Relaxed structures from a DFT study of an O vacancy near the interface of amorphous Al2O3 on amorphous InGaZn4O7

They can include metastable forms and reference structures, such as a clean host or a free molecule. Learned potentials proposed many of the starting structures, and made any amorphous part.

A periodic cell (Al52Ga11In11O154Zn44), relaxed in r2SCAN:
272
Lattice="11 0 0 0 11 0 0 0 25.5228" pbc="T T T"
Zn 2.579 6.672 0.032
Zn 0.51 1.111 0.229
Al 10.783 4.551 0.301
O 8.633 7.592 0.286
Zn 5.181 8.692 0.329
Zn 10.619 7.916 0.402
Ga 6.806 0.464 0.498
In 7.43 5.587 0.498
O 5.336 4.093 0.62
O 7.051 9.653 0.585
O 3.294 8.851 0.699
Zn 8.723 2.702 1.081
Zn 3.265 3.815 1.11
O 6.033 7.093 1.327
O 3.743 1.958 1.624
O 2.867 5.588 1.597
O 10.416 1.647 1.748
O 0.774 7.719 2.039
O 6.785 1.374 2.085
O 10.932 4.542 2.116
In 7.746 8.357 2.144
O 7.735 4.091 2.22
Zn 4.476 6.494 2.366
In 5.831 3.228 2.524
Zn 2.354 8.911 2.49
Zn 1.247 5.902 2.648
Zn 10.679 0.019 2.825
O 1.628 10.719 2.784
O 9.451 9.534 2.914
Ga 2.955 0.971 3.044
O 8.823 6.815 3.029
Zn 0.315 2.855 3.113
O 4.814 4.91 3.444
Zn 10.441 7.863 3.533
O 3.748 7.916 3.565
O 6.872 9.513 3.642
O 4.347 0.013 3.737
Zn 6.302 0.499 3.741
In 8.975 4.88 3.74
O 2.15 2.505 3.77
Zn 5.179 8.956 4.442
O 5.396 2.47 4.482
O 1.884 5.508 4.509
Ga 8.613 10.022 4.583
O 10.217 3.372 4.707
O 10.288 0.201 4.814
In 3.356 3.901 4.768
O 0.867 8.387 4.842
Zn 5.691 5.798 4.938
Zn 2.57 7.34 5.057
O 7.624 0.439 5.296
O 7.504 5.008 5.312
O 9.931 6.217 5.342
Zn 0.921 10.306 5.398
Zn 4.344 0.665 5.607
O 6.356 7.42 5.635
In 0.376 4.798 5.848
O 8.946 8.656 5.774
Zn 9.448 1.611 5.891
Ga 8.138 6.885 5.939
O 2.478 0.3 6.11
In 6.457 3.265 6.217
O 4.635 4.66 6.183
O 4.983 9.814 6.185
In 10.746 7.896 6.645
O 1.884 3.583 6.684
O 3.292 7.738 6.805
Zn 6.625 10.819 6.869
O 5.428 1.48 7.066
Zn 1.573 1.652 7.051
O 8.224 2.457 7.137
Zn 5.405 8.198 7.264
Zn 2.981 9.656 7.289
O 0.808 9.529 7.38
O 0.654 6.165 7.534
O 10.752 1.502 7.591
O 8.748 6.961 7.788
Zn 4.727 5.129 8.053
Zn 2.421 6.834 8.236
O 6.3 4.052 8.257
O 6.739 9.62 8.383
Zn 9.74 2.876 8.536
Zn 4.268 1.194 8.58
Ga 2.019 3.859 8.552
O 5.622 6.786 8.564
Zn 0.096 10.839 8.612
Zn 7.022 2.335 8.782
O 2.61 2.137 8.911
Zn 7.35 5.656 8.862
O 3.878 10.312 8.912
Zn 10.294 5.739 8.988
O 3.154 5.136 9.18
In 8.323 8.55 9.193
O 8.842 4.484 9.336
O 0.439 3.983 9.447
O 9.562 10.15 9.662
O 5.723 1.39 9.945
O 2.412 7.731 9.881
O 8.59 2.05 10.059
Zn 5.709 10.242 10.059
O 1.19 10.975 10.241
O 10.475 7.153 10.293
Zn 5.544 7.29 10.419
O 7.552 7.082 10.456
In 2.871 9.624 10.67
Ga 8.608 0.379 10.797
In 2.158 1.708 10.981
Ga 8.453 3.687 11.092
Ga 1.122 7.271 11.074
Zn 3.494 5.12 11.237
O 6.633 3.917 11.341
O 4.793 8.866 11.255
O 7.255 10.287 11.268
Ga 5.446 2.485 11.384
Zn 0.439 4.402 11.396
Zn 10.818 9.983 11.398
O 3.746 3.198 11.576
Zn 9.019 6.952 11.746
O 3.499 0.327 11.805
O 9.63 4.936 11.844
O 4.964 6.147 11.961
O 1.729 5.772 12.062
O 1.229 8.828 12.051
O 9.806 0.426 12.173
O 0.754 2.662 12.183
O 9.435 8.652 12.658
Zn 6.506 5.316 12.765
O 8.467 2.632 12.858
Zn 4.752 7.855 12.979
Zn 7.769 9.575 12.993
O 5.664 1.608 13.11
Ga 10.196 1.984 13.133
Al 4.143 0.532 13.402
O 8.029 6.234 13.621
Zn 0.046 8.59 13.691
Zn 9.683 5.273 13.795
O 3.027 7.528 13.872
Zn 4.301 3.283 13.974
Al 2.015 6.072 14.016
Ga 7.129 2.418 14.094
O 6.37 8.316 14.089
Zn 1.586 2.655 14.159
O 2.716 4.426 14.224
O 0.233 6.666 14.224
O 3.223 1.651 14.302
O 6.194 4.065 14.311
O 4.254 9.973 14.304
O 0.198 1.224 14.424
O 10.521 3.706 14.386
O 7.248 10.635 14.572
O 1.266 9.623 14.84
Al 2.883 8.921 14.924
Al 7.595 7.315 14.979
Al 5.823 9.757 15.215
Al 0.367 10.974 15.565
O 7.829 1.883 15.735
Al 8.167 0.174 15.95
O 9.055 7.8 15.888
Al 5.901 4.764 16.029
O 4.359 5.693 15.985
O 1.84 6.026 15.995
Al 0.18 6.713 16.047
O 9.73 10.376 15.983
O 4.567 3.246 16.105
Al 10.751 3.757 16.105
Al 2.982 4.424 16.123
O 1.495 3.254 16.247
O 6.844 6.358 16.237
O 5.338 0.135 16.501
O 10.108 5.404 16.569
O 3.199 8.414 16.576
O 6.415 8.906 16.664
Al 4.798 1.75 16.999
O 7.389 4.138 16.977
Al 9.716 8.941 17.048
O 0.889 0.535 17.066
O 0.328 8.19 17.058
O 9.847 2.858 17.248
Al 3.482 6.519 17.346
Al 1.6 1.997 17.521
Al 7.964 2.507 17.511
Al 8.53 5.386 17.502
O 7.778 0.033 17.705
Al 6.434 7.483 17.775
Al 1.908 8.643 17.791
O 3.277 1.511 17.903
O 3.097 4.725 17.921
Al 6.12 10.262 17.941
O 6.12 2.286 18.102
O 4.985 6.646 18.39
O 7.806 6.64 18.564
O 2.377 7.182 18.593
O 9.471 9.372 18.77
O 2.156 10.013 18.813
O 1.077 2.973 18.893
O 6.05 8.843 19.046
O 8.78 1.923 19.113
Al 10.179 3.113 19.118
O 9.157 4.617 19.074
Al 3.317 0.287 19.196
O 5.079 0.099 19.286
Al 8.993 0.147 19.262
Al 2.429 4.19 19.432
Al 5.611 3.092 19.549
O 6.319 4.667 19.876
Al 5.142 5.959 19.999
O 3.83 3.096 20.123
O 1.15 5.315 20.109
Al 8.096 5.633 20.107
O 10.741 0.365 20.233
O 0.659 8.368 20.209
Al 2 7.004 20.308
Al 9.898 8.448 20.27
Al 1.146 10.133 20.411
Al 5.074 8.645 20.512
O 7.775 10.845 20.537
O 3.562 5.607 20.648
O 9.222 6.932 20.75
Al 6.128 0.335 20.805
O 2.499 0.376 20.753
O 3.318 8.379 20.877
O 5.926 2.079 20.971
O 10.586 3.118 20.964
O 5.935 7.146 21.095
Al 0.477 4.524 21.514
O 5.356 9.963 21.627
Al 10.749 1.512 21.653
O 9.612 9.479 21.656
Al 4.386 2.562 21.762
O 7.966 5.178 21.871
O 1.883 6.726 22.18
Al 8.399 10.622 22.249
O 2.031 4.061 22.396
O 1.064 10.017 22.355
Al 2.432 0.265 22.53
Al 3.299 5.502 22.483
Al 9.148 6.537 22.5
O 9.267 1.21 22.568
O 4 1.173 22.749
O 4.903 4.027 22.662
O 10.6 5.394 22.733
Al 2.988 8.205 22.674
O 6.826 0.428 22.906
O 1.172 1.594 22.858
Al 6.908 4.206 22.852
O 4.287 7.029 22.985
Al 6.038 7.188 22.989
O 7.784 7.403 23.274
Al 10.542 9.454 23.31
O 10.337 7.71 23.388
Al 5.205 10.534 23.361
Al 7.829 1.886 23.469
O 3.381 9.856 23.451
Al 0.684 6.642 23.554
Al 1.829 3.002 23.805
O 8.842 9.936 23.901
O 5.954 8.833 23.999
O 6.268 5.46 24.093
O 1.947 7.939 24.201
O 3.242 5.289 24.333
Al 4.734 4.372 24.499
Al 7.804 8.699 24.576
O 3.42 2.857 24.698
Al 2.162 9.588 24.975
O 5.156 0.343 25.087
O 0.313 9.72 25.052
O 8.014 1.559 25.2
O 0.709 3.161 25.155
O 2.257 0.403 25.27
O 0.516 6.053 25.252
Al 3.746 1.302 25.48
O 9.073 4.384 25.473

A periodic cell (Al52Ga11In11O154Zn44), relaxed in r2SCAN:
272
Lattice="11 0 0 0 11 0 0 0 25.5228" pbc="T T T"
Zn 0.493 1.302 0.076
Al 3.613 1.324 0.054
Zn 3.299 4.369 0.185
Al 10.607 4.575 0.216
O 8.58 7.706 0.247
O 5.288 3.911 0.343
Zn 10.527 7.955 0.307
Zn 5.112 8.628 0.272
Ga 6.668 0.449 0.478
Zn 2.198 7.031 0.464
O 6.959 9.664 0.543
In 7.578 5.768 0.81
O 3.25 8.89 0.783
O 5.977 7.128 1.342
Zn 8.597 2.275 1.443
O 2.891 5.628 1.524
O 3.914 1.825 1.718
O 10.423 1.538 1.775
O 10.772 4.452 2.037
O 6.849 1.315 2.106
O 7.711 3.934 2.108
O 0.85 7.637 2.07
In 7.719 8.455 2.116
In 5.644 3.136 2.344
Zn 4.455 6.491 2.376
Zn 1.214 5.701 2.583
O 8.575 6.57 2.641
Zn 2.391 8.911 2.62
Zn 10.709 10.894 2.783
O 9.512 9.364 2.953
O 1.649 10.662 3.046
Ga 3.014 0.936 3.077
Zn 0.311 2.789 3.099
O 4.836 4.864 3.36
Zn 10.478 7.71 3.535
O 3.789 7.886 3.617
In 8.905 4.787 3.681
O 6.924 9.557 3.662
Zn 6.295 0.573 3.838
O 2.128 2.443 3.788
O 4.376 10.959 3.83
O 5.466 2.465 4.412
O 1.884 5.469 4.437
Zn 5.232 8.942 4.463
Ga 8.636 10.009 4.603
O 10.201 3.364 4.676
In 3.359 3.865 4.693
O 10.269 0.165 4.781
Zn 5.707 5.744 4.866
O 0.901 8.369 4.851
O 9.929 6.299 5.037
Zn 2.579 7.294 5.065
Zn 1.004 10.32 5.235
O 7.535 5 5.309
O 7.652 0.423 5.354
O 6.338 7.378 5.585
Zn 4.314 0.556 5.695
In 0.345 4.821 5.764
O 8.914 8.638 5.799
Zn 9.429 1.556 5.918
Ga 8.116 6.864 5.92
O 4.619 4.638 6.117
O 2.454 0.262 6.157
In 6.44 3.228 6.191
O 5.039 9.761 6.222
In 10.742 7.949 6.617
O 1.829 3.589 6.65
O 3.26 7.719 6.817
Zn 6.642 10.786 6.917
Zn 1.537 1.653 7.022
O 5.415 1.454 7.058
O 8.212 2.47 7.135
Zn 5.365 8.154 7.263
O 0.576 6.166 7.434
O 0.787 9.527 7.416
Zn 2.866 9.611 7.373
O 10.72 1.492 7.583
O 8.746 6.896 7.737
Zn 4.685 5.11 7.998
O 6.255 4.034 8.218
Zn 2.358 6.8 8.22
O 6.765 9.596 8.428
Zn 9.718 2.874 8.537
Ga 1.985 3.843 8.517
O 5.598 6.752 8.547
Zn 4.249 1.187 8.586
Zn 0.072 10.847 8.625
Zn 7.008 2.342 8.785
O 2.576 2.126 8.877
Zn 7.306 5.625 8.854
O 3.863 10.301 8.915
Zn 10.25 5.729 8.95
O 3.115 5.134 9.134
In 8.366 8.508 9.177
O 8.801 4.476 9.337
O 0.404 4.009 9.409
O 9.538 10.152 9.678
O 2.353 7.746 9.839
O 5.707 1.393 9.938
O 8.574 2.049 10.064
Zn 5.71 10.229 10.073
O 10.428 7.168 10.239
O 1.181 10.982 10.243
O 7.535 7.072 10.433
Zn 5.531 7.278 10.404
In 2.857 9.617 10.681
Ga 8.578 0.379 10.813
In 2.156 1.709 10.973
Ga 1.075 7.279 11.044
Ga 8.435 3.688 11.101
Zn 3.469 5.12 11.231
O 4.774 8.847 11.244
O 6.614 3.92 11.342
O 7.208 10.338 11.327
Ga 5.424 2.489 11.382
Zn 0.419 4.409 11.372
Zn 10.804 10.004 11.402
O 3.718 3.197 11.499
Zn 8.987 6.955 11.746
O 3.496 0.325 11.806
O 9.615 4.953 11.833
O 1.702 5.788 12.034
O 4.946 6.144 11.951
O 1.203 8.825 12.034
O 9.79 0.437 12.179
O 0.739 2.676 12.155
O 9.417 8.657 12.642
Zn 6.486 5.319 12.772
O 8.466 2.654 12.87
Zn 4.748 7.853 12.983
Zn 7.757 9.581 13.016
O 5.653 1.635 13.116
Ga 10.197 1.998 13.128
Al 4.136 0.547 13.406
O 8.017 6.246 13.62
Zn 0.027 8.61 13.688
Zn 9.68 5.291 13.791
O 3.015 7.548 13.862
Al 2.004 6.092 14.013
Ga 7.126 2.434 14.104
Zn 4.319 3.286 14.05
O 6.353 8.319 14.106
Zn 1.584 2.7 14.15
O 2.739 4.455 14.214
O 0.218 6.691 14.211
O 3.211 1.68 14.284
O 6.199 4.085 14.329
O 4.245 9.994 14.313
O 0.215 1.248 14.409
O 10.543 3.734 14.376
O 7.24 10.63 14.598
O 1.255 9.641 14.83
Al 2.873 8.936 14.926
Al 7.593 7.327 14.986
Al 5.803 9.768 15.241
Al 0.378 0.008 15.562
O 7.817 1.891 15.747
O 9.055 7.846 15.873
Al 8.159 0.183 15.968
O 4.37 5.727 16.007
O 1.82 6.034 15.967
Al 0.176 6.736 16.041
O 9.739 10.416 15.986
O 4.588 3.271 16.142
Al 10.762 3.79 16.1
Al 2.969 4.476 16.138
Al 5.907 4.785 16.055
O 1.504 3.285 16.243
O 6.878 6.37 16.265
O 5.346 0.166 16.521
O 10.095 5.431 16.556
O 3.2 8.441 16.575
O 6.358 8.898 16.691
O 7.393 4.154 16.983
Al 9.734 8.973 17.037
O 0.91 0.567 17.059
Al 4.828 1.783 17.059
O 0.34 8.204 17.067
O 9.861 2.867 17.225
Al 3.535 6.534 17.407
Al 1.617 2.033 17.525
Al 7.974 2.536 17.511
Al 8.528 5.407 17.512
O 7.768 0.002 17.713
Al 6.466 7.488 17.819
Al 1.925 8.673 17.805
O 3.284 1.532 17.903
O 3.079 4.769 17.927
Al 6.105 10.257 17.954
O 6.157 2.311 18.162
O 5.042 6.617 18.437
O 7.833 6.644 18.603
O 2.449 7.247 18.629
O 9.485 9.394 18.757
O 2.167 10.046 18.832
O 1.091 2.994 18.906
O 8.781 1.919 19.08
Al 10.193 3.096 19.092
O 9.175 4.602 19.055
O 6.077 8.85 19.09
Al 3.31 0.332 19.21
O 5.072 0.117 19.282
Al 8.978 0.153 19.263
Al 2.478 4.236 19.483
Al 5.703 3.106 19.644
O 6.419 4.685 19.97
O 1.135 5.393 20.039
O 3.904 3.095 20.062
Al 5.188 5.939 20.056
O 10.701 0.378 20.246
Al 8.168 5.589 20.154
O 0.697 8.42 20.204
Al 9.938 8.464 20.227
Al 2.024 7.037 20.334
Al 1.133 10.185 20.419
O 3.585 5.56 20.625
Al 5.124 8.643 20.567
O 7.761 10.879 20.555
O 9.328 6.919 20.686
O 2.473 0.436 20.763
Al 6.104 0.359 20.783
O 10.514 3.117 20.931
O 3.41 8.332 20.973
O 5.9 2.08 21.08
O 5.939 7.133 21.169
Al 0.469 4.515 21.389
O 9.586 9.437 21.644
O 5.364 10.001 21.64
Al 10.713 1.534 21.672
Al 4.261 2.568 21.754
O 2.05 3.846 22.013
O 8.273 5.152 21.957
O 1.939 6.72 22.151
Al 8.393 10.61 22.247
Al 9.338 6.654 22.443
O 1.01 10.091 22.35
Al 2.363 0.312 22.548
Al 3.245 5.329 22.475
O 9.204 1.242 22.573
O 3.973 1.14 22.749
O 4.575 3.994 22.779
O 10.724 5.306 22.762
Al 3.099 8.053 22.765
O 1.087 1.621 22.907
O 6.813 0.404 23.003
Al 6.095 7.066 23.021
O 4.31 6.745 23.166
O 7.873 7.456 23.179
O 10.543 7.646 23.335
Al 10.57 9.401 23.278
Al 5.107 10.609 23.34
Al 8.034 4.492 23.528
O 3.341 9.824 23.48
Al 7.8 1.805 23.554
Al 1.673 3.243 23.716
Al 0.89 6.443 23.652
O 8.874 9.928 23.886
O 5.918 8.74 23.976
O 2.262 5.082 24.085
O 6.572 5.487 24.086
Al 5.628 3.991 24.167
O 2.042 7.859 24.275
Al 7.759 8.725 24.503
O 3.035 2.729 24.753
O 0.359 3.174 24.982
O 0.305 9.614 25.028
Al 2.142 9.582 24.98
O 5.049 0.393 25.072
O 8.934 4.671 25.083
O 7.989 1.516 25.275
O 0.305 6.149 25.398
O 2.167 0.332 25.453

A periodic cell (Al52Ga11In11O154Zn44, charge +2), relaxed in HSE06:
272
Lattice="11 0 0 0 11 0 0 0 25.5228" pbc="T T T"
Al 3.622 1.27 0.046
Zn 2.571 6.723 0.034
O 8.602 7.734 0.03
Al 10.715 4.525 0.219
Zn 5.002 8.532 0.308
Zn 0.574 1.266 0.359
O 5.473 4.152 0.443
Zn 10.565 7.906 0.449
Ga 6.615 0.544 0.56
In 7.561 5.745 0.569
O 7.26 9.858 0.577
Zn 3.387 4.001 0.666
O 3.13 8.739 0.665
Zn 8.613 2.321 1.423
O 5.944 7.259 1.405
O 3.833 1.994 1.65
O 2.87 5.598 1.58
O 10.393 1.563 1.846
O 7.809 3.989 2.046
O 10.847 4.483 1.994
O 6.83 1.418 2.123
O 0.689 7.687 2.086
In 7.693 8.436 2.107
In 5.797 3.305 2.419
Zn 4.407 6.545 2.423
O 8.53 6.545 2.386
Zn 1.208 5.827 2.545
Zn 2.292 8.916 2.519
O 1.664 10.755 2.775
Zn 10.72 10.907 2.898
O 9.457 9.395 2.968
Ga 2.981 1.034 3.054
Zn 0.286 2.881 3.149
O 4.797 4.923 3.408
In 8.878 4.902 3.638
Zn 10.479 7.825 3.638
O 3.707 7.987 3.589
O 6.876 9.596 3.609
O 4.356 0.124 3.817
O 2.13 2.53 3.788
Zn 6.29 0.676 3.882
O 5.678 2.565 4.386
O 1.836 5.568 4.449
Zn 5.207 8.984 4.442
O 10.168 3.497 4.645
Ga 8.556 10.012 4.59
In 3.272 3.994 4.721
O 10.228 0.182 4.817
Zn 5.681 5.759 4.935
O 0.858 8.449 4.934
O 9.884 6.373 4.972
Zn 2.541 7.406 5.081
O 7.534 5.084 5.297
O 7.625 0.409 5.388
Zn 0.842 10.336 5.511
O 6.293 7.429 5.581
Zn 4.222 0.548 5.71
In 0.299 4.896 5.749
O 8.879 8.66 5.782
Ga 8.065 6.912 5.929
Zn 9.356 1.501 6.001
O 4.587 4.629 6.136
O 2.382 0.281 6.212
In 6.439 3.251 6.22
O 4.984 9.783 6.198
O 1.772 3.648 6.656
In 10.658 7.952 6.684
O 3.224 7.755 6.848
Zn 6.556 10.819 6.931
O 5.345 1.486 7.021
Zn 1.513 1.72 7.058
O 8.182 2.484 7.168
Zn 5.322 8.18 7.265
O 0.522 6.183 7.435
Zn 2.834 9.632 7.43
O 0.709 9.532 7.464
O 10.695 1.484 7.607
O 8.745 6.969 7.732
Zn 4.675 5.133 8.018
O 6.247 4.061 8.216
Zn 2.316 6.818 8.236
O 6.706 9.623 8.435
Ga 1.958 3.877 8.527
O 5.601 6.773 8.548
Zn 4.236 1.222 8.593
Zn 9.714 2.881 8.569
Zn 0.044 10.868 8.692
Zn 7.01 2.397 8.835
O 2.554 2.164 8.893
Zn 7.299 5.644 8.877
O 3.831 10.341 8.945
Zn 10.239 5.732 9.002
O 3.096 5.155 9.135
In 8.29 8.552 9.18
O 0.387 4.021 9.427
O 8.78 4.484 9.355
O 9.506 10.139 9.705
O 5.699 1.411 9.94
O 2.346 7.772 9.851
O 8.579 2.052 10.093
Zn 5.686 10.26 10.108
O 10.465 7.139 10.293
O 1.175 10.981 10.283
O 7.542 7.097 10.432
Zn 5.526 7.287 10.41
In 2.85 9.624 10.707
Ga 8.577 0.383 10.84
In 2.166 1.701 10.981
Ga 8.44 3.681 11.128
Ga 1.108 7.27 11.076
Zn 3.49 5.103 11.243
O 4.763 8.85 11.253
Ga 5.427 2.471 11.406
O 6.622 3.893 11.367
Zn 0.426 4.398 11.399
Zn 10.792 9.97 11.428
O 7.201 10.353 11.35
O 3.727 3.182 11.524
Zn 9 6.956 11.741
O 3.495 0.326 11.83
O 9.62 4.934 11.85
O 4.966 6.138 11.952
O 1.729 5.772 12.055
O 1.214 8.816 12.063
O 9.791 0.419 12.197
O 0.754 2.655 12.168
O 9.428 8.64 12.679
Zn 6.492 5.3 12.787
O 8.481 2.629 12.894
Zn 4.758 7.845 12.981
Zn 7.776 9.584 13.026
O 5.655 1.621 13.14
Ga 10.211 1.972 13.136
Al 4.14 0.53 13.427
O 8.026 6.228 13.629
Zn 0.049 8.558 13.71
Zn 9.69 5.271 13.8
O 3.035 7.529 13.879
Zn 4.341 3.248 14.048
Al 2.041 6.068 14.011
Ga 7.146 2.402 14.121
Zn 1.601 2.671 14.136
O 6.359 8.296 14.128
O 2.765 4.431 14.226
O 0.261 6.644 14.248
O 3.225 1.654 14.321
O 6.225 4.051 14.343
O 4.26 9.981 14.339
O 0.219 1.234 14.431
O 10.549 3.708 14.383
O 7.247 10.611 14.625
Al 2.889 8.918 14.933
O 1.265 9.605 14.864
Al 7.605 7.306 14.986
Al 5.821 9.731 15.25
Al 0.391 10.982 15.561
O 7.824 1.859 15.781
O 9.054 7.817 15.887
Al 8.163 0.153 15.993
O 4.418 5.689 15.994
O 1.888 6.01 16.006
O 9.75 10.4 16.006
Al 10.772 3.742 16.094
Al 3.011 4.436 16.114
Al 5.936 4.733 16.053
Al 0.233 6.672 16.062
O 4.627 3.232 16.153
O 1.522 3.266 16.245
O 6.932 6.316 16.278
O 5.361 0.129 16.568
O 10.121 5.389 16.569
O 3.233 8.411 16.578
O 6.398 8.871 16.703
O 7.405 4.106 17.012
Al 9.761 8.941 17.011
O 0.945 0.524 17.057
Al 4.866 1.757 17.075
O 0.349 8.146 17.079
O 9.889 2.828 17.246
Al 3.555 6.497 17.36
Al 1.656 1.987 17.478
Al 8.005 2.498 17.536
Al 8.519 5.4 17.465
Al 6.472 7.447 17.806
Al 1.941 8.616 17.78
O 7.786 10.99 17.756
O 3.318 1.521 17.935
O 3.156 4.707 17.906
Al 6.123 10.223 17.967
O 6.18 2.27 18.207
O 5.054 6.574 18.438
O 7.835 6.603 18.601
O 2.462 7.18 18.59
O 9.537 9.379 18.747
O 2.138 9.997 18.811
O 1.144 2.918 18.887
O 9.199 4.571 19.047
O 8.845 1.888 19.139
Al 10.25 3.098 19.065
O 6.051 8.811 19.079
Al 3.3 0.275 19.188
O 5.054 0.055 19.345
Al 8.978 0.112 19.285
Al 2.527 4.109 19.384
Al 5.74 3.082 19.674
O 6.467 4.665 20.012
O 1.263 5.268 20.029
Al 8.16 5.515 20.111
Al 5.229 5.923 20.065
Al 9.983 8.352 20.128
O 3.956 3.134 20.175
O 0.714 8.306 20.181
Al 2.11 6.931 20.288
O 10.656 0.345 20.404
Al 1.144 10.1 20.401
Al 5.042 8.611 20.507
O 7.729 10.736 20.542
O 2.46 0.364 20.731
O 3.625 5.647 20.68
O 9.23 6.886 20.66
Al 6.085 0.333 20.822
O 10.67 3.192 20.912
O 3.293 8.372 20.893
O 5.997 2.062 21.101
O 5.935 7.156 21.153
Al 0.717 4.503 21.466
O 9.604 9.281 21.586
Al 10.717 1.625 21.667
O 5.424 9.881 21.676
Al 4.465 2.657 21.885
Al 7.998 9.835 22.058
O 8.326 5.185 22.152
O 1.838 6.557 22.175
O 1.099 9.903 22.308
O 2.184 3.926 22.359
Al 8.927 6.885 22.374
Al 2.438 0.241 22.482
Al 3.387 5.42 22.517
O 4.041 1.126 22.697
O 4.837 4.155 22.748
Al 2.895 8.193 22.651
O 1.117 1.502 22.834
O 7.681 8.127 22.848
O 6.887 0.222 22.942
O 9.333 2.173 22.874
O 10.823 4.978 22.905
O 4.225 7.083 23.012
Al 5.956 7.362 23.026
Al 9.268 4.077 23.186
Al 10.604 9.359 23.203
O 10.281 7.561 23.279
Al 5.11 10.568 23.391
O 3.319 9.86 23.465
Al 0.665 6.535 23.567
Al 8.299 0.987 23.703
O 8.946 10.242 23.73
Al 1.74 2.923 23.754
O 1.857 7.9 24.118
O 5.873 8.922 24.147
O 6.394 6.063 24.231
Al 5.131 4.829 24.375
O 3.388 5.307 24.441
Al 7.738 8.972 24.623
O 3.159 2.699 24.725
O 9.089 4.489 24.95
O 0.53 3.104 25.04
Al 2.047 9.542 24.953
O 0.217 9.575 24.952
O 5.051 0.355 25.113
O 7.913 1.582 25.249
O 0.485 6.049 25.277
O 2.159 0.302 25.413
